Relaxed crystal structures

Na2SrO2 (P-3m1), relaxed in r2SCAN:
{"group": "P-3m1", "cell": {"a": 3.759, "c": 6.178}, "sites": [["Na", "2d", "1/3", "2/3", 0.3714], ["Sr", "1a", 0, 0, 0], ["O", "2d", "1/3", "2/3", 0.7672]]}

BaSr2O3 (P-3m1), relaxed in r2SCAN:
{"group": "P-3m1", "cell": {"a": 3.74, "c": 9.209}, "sites": [["Ba", "1a", 0, 0, 0], ["Sr", "2d", "1/3", "2/3", 0.341], ["O", "1b", 0, 0, 0.5], ["O", "2d", "1/3", "2/3", 0.8175]]}

BaSr2O3 (Immm), relaxed in r2SCAN:
{"group": "Immm", "cell": {"a": 3.731, "b": 11.284, "c": 5.323}, "sites": [["Ba", "2a", 0, 0, 0], ["Sr", "4g", 0, 0.3315, 0], ["O", "2c", 0.5, 0.5, 0], ["O", "4h", 0, 0.3207, 0.5]]}

BaSrO2 (Fd-3m), relaxed in r2SCAN:
{"group": "Fd-3m", "origin": 2, "cell": {"a": 10.739}, "sites": [["Ba", "16c", 0, 0, 0], ["Sr", "16d", 0.5, 0.5, 0.5], ["O", "32e", 0.2557, 0.2557, 0.2557]]}
